Relaxed surfaces of HfO (P-62m)

Miller indices refer to the conventional cell with roughly a = 5.2 Å, c = 3.2 Å. A slab's termination, or an adsorbate's site, needn't be the most stable one. Unless it was free, the lattice is the bulk crystal's, which may come from another functional.

A (10-11) slab (15 Hf and 15 O atoms), relaxed in r2SCAN:
30
Lattice="5.2092 0 0 2.6046 5.5171 0 0 0 27.5034" pbc="T T F"
O 4.221 3.468 7.676
Hf 5.139 5.19 8.15
O 2.118 1.816 8.561
Hf 5.218 1.96 8.65
Hf 2.568 3.948 8.943
O 4.156 0.377 9.624
O 4.155 5.132 10.079
Hf 2.61 1.519 10.716
O 2.121 3.668 11.146
Hf 5.211 3.67 11.177
Hf 5.215 0.283 11.582
O 4.152 2.153 12.217
O 1.543 1.473 12.695
Hf 2.607 3.34 13.317
Hf 5.212 5.485 13.752
O 7.335 5.485 13.752
Hf 5.211 2.112 14.187
O 4.148 3.98 14.809
O 6.757 3.3 15.286
Hf 2.61 5.17 15.922
Hf 2.607 1.782 16.327
O 4.725 1.785 16.357
Hf 5.215 3.934 16.788
O 1.55 0.32 17.424
O 6.761 5.076 17.88
Hf 5.172 1.504 18.561
Hf 2.613 3.493 18.854
O 4.723 3.637 18.942
Hf 2.535 0.262 19.353
O 1.616 1.984 19.827

A (11-20) slab (15 Hf and 15 O atoms), relaxed in r2SCAN with the first 11 atoms held:
30
Lattice="3.176 0 0 0 9.0226 0 0 0 26.4793" pbc="T T F"
Hf 1.588 1.504 11.165
Hf 0 4.511 11.165
Hf 1.588 7.519 11.165
O 0 1.838 12.709
O 0 7.185 12.709
O 0 4.511 13.287
Hf 0 0 13.77
Hf 1.588 3.008 13.77
Hf 1.588 6.015 13.77
O 0 2.674 15.314
O 0 6.349 15.314
O 0 1.818 7.629
O 0 7.204 7.629
O 0 4.511 8.013
Hf 1.588 2.96 8.503
Hf 1.588 6.063 8.503
Hf 0 0 8.573
O 0 2.67 10.122
O 0 6.353 10.122
O 0 0 10.693
O 0 0 15.874
Hf 1.588 1.494 16.366
Hf 0 4.511 16.415
Hf 1.588 7.528 16.366
O 0 1.795 17.866
O 0 7.228 17.866
Hf 1.588 2.989 18.909
Hf 1.588 6.034 18.909
Hf 0 0 19.029
O 0 4.511 19.076

A (11-22) slab (24 Hf and 24 O atoms), relaxed in r2SCAN with the first 18 atoms held:
48
Lattice="6.101 0 0 0 9.0226 0 0 0 26.1478" pbc="T T F"
O 0.335 2.674 11.568
O 0.335 6.349 11.568
O 5.943 0 11.868
Hf 2.48 3.008 12.12
Hf 5.53 4.511 12.12
Hf 2.48 6.015 12.12
O 4.212 1.838 12.923
O 4.212 7.185 12.923
O 3.719 4.511 13.224
Hf 3.307 0 13.476
Hf 0.256 1.504 13.476
Hf 0.256 7.519 13.476
O 1.989 2.674 14.279
O 1.989 6.349 14.279
O 1.495 0 14.58
Hf 4.133 3.008 14.832
Hf 1.083 4.511 14.832
Hf 4.133 6.015 14.832
O 1.118 1.733 7.676
O 1.118 7.29 7.676
Hf 3.079 1.487 8.108
Hf 3.079 7.535 8.108
Hf 0.181 0 8.192
O 4.79 2.644 8.841
O 4.79 6.379 8.841
O 4.41 0 9.218
Hf 0.795 2.974 9.362
Hf 3.919 4.511 9.423
Hf 0.795 6.049 9.362
O 2.563 1.824 10.212
O 2.563 7.199 10.212
O 2.077 4.511 10.508
Hf 1.688 0 10.811
Hf 4.72 1.517 10.773
Hf 4.72 7.506 10.773
O 5.827 1.827 15.619
O 5.827 7.196 15.619
O 5.432 4.511 15.957
Hf 4.841 0 16.097
Hf 1.944 1.538 16.239
Hf 1.944 7.485 16.239
O 3.664 2.695 16.977
O 3.664 6.327 16.977
O 3.075 0 17.082
Hf 2.618 4.511 17.447
Hf 5.742 3.065 17.541
Hf 5.742 5.958 17.541
O 0.785 4.511 18.433

A (21-30) slab (18 Hf and 18 O atoms), relaxed in r2SCAN with the first 15 atoms held:
36
Lattice="3.176 0 0 0 13.7822 0 0 0 24.9146" pbc="T T F"
Hf 0 0.984 10.594
O 0 7.511 10.91
O 0 10.245 10.973
Hf 1.588 11.813 11.163
O 0 3.902 11.605
Hf 1.588 8.86 11.731
Hf 0 5.907 12.299
O 0 12.433 12.615
O 0 1.385 12.678
Hf 1.588 2.953 12.868
O 0 8.824 13.31
Hf 1.588 0 13.436
Hf 0 10.829 14.004
O 0 3.573 14.32
O 0 6.308 14.383
O 0 0.324 7.557
O 0 11.38 7.605
Hf 1.588 1.755 7.857
O 0 7.864 8.296
Hf 1.588 12.626 8.281
Hf 0 9.804 8.903
O 0 2.642 9.08
O 0 5.33 9.232
Hf 1.588 6.949 9.389
O 0 12.752 9.918
Hf 1.588 3.993 10.026
Hf 1.588 7.841 14.541
O 0 13.761 14.959
Hf 1.588 4.89 15.268
Hf 0 1.934 15.725
O 0 8.469 15.944
Hf 1.588 12.785 16.203
O 0 5.051 16.68
Hf 1.588 9.85 16.736
O 0 11.351 16.669
Hf 0 6.939 17.344
